Relaxed surfaces of RhIrS3 (Pca21)

Miller indices refer to the conventional cell with roughly a = 6.0 Å, b = 8.5 Å, c = 6.1 Å. A slab's termination, or an adsorbate's site, needn't be the most stable one. Unless it was free, the lattice is the bulk crystal's, which may come from another functional.

A (010) slab (8 Ir, 8 Rh and 24 S atoms), relaxed in r2SCAN+rVV10:
40
Lattice="5.9993 0 0 0 6.1447 0 0 0 29.6194" pbc="T T F"
S 3.846 0.665 7.159
S 5.153 3.738 7.159
Rh 3.096 2.803 7.663
Rh 5.903 5.875 7.663
S 1.186 1.512 8.408
S 1.814 4.584 8.408
Ir 3.011 0.209 9.384
Ir 5.988 3.281 9.384
S 3.857 2.419 9.762
S 5.142 5.491 9.762
S 0.844 2.431 11.392
S 2.156 5.504 11.392
Ir 0.014 0.211 11.766
Ir 2.985 3.283 11.766
S 4.218 1.546 12.688
S 4.781 4.619 12.688
Rh 0.008 2.89 13.595
Rh 2.992 5.962 13.595
S 0.847 0.676 13.965
S 2.153 3.749 13.965
S 3.846 0.676 15.655
S 5.153 3.749 15.655
Rh 3.008 2.89 16.025
Rh 5.991 5.962 16.025
S 1.218 1.546 16.932
S 1.781 4.619 16.932
Ir 3.014 0.211 17.853
Ir 5.985 3.283 17.853
S 3.843 2.431 18.227
S 5.156 5.504 18.227
S 0.858 2.419 19.858
S 2.142 5.491 19.858
Ir 0.011 0.209 20.236
Ir 2.989 3.281 20.236
S 4.185 1.512 21.211
S 4.814 4.584 21.211
Rh 0.096 2.803 21.956
Rh 2.903 5.875 21.956
S 0.847 0.665 22.461
S 2.153 3.738 22.461
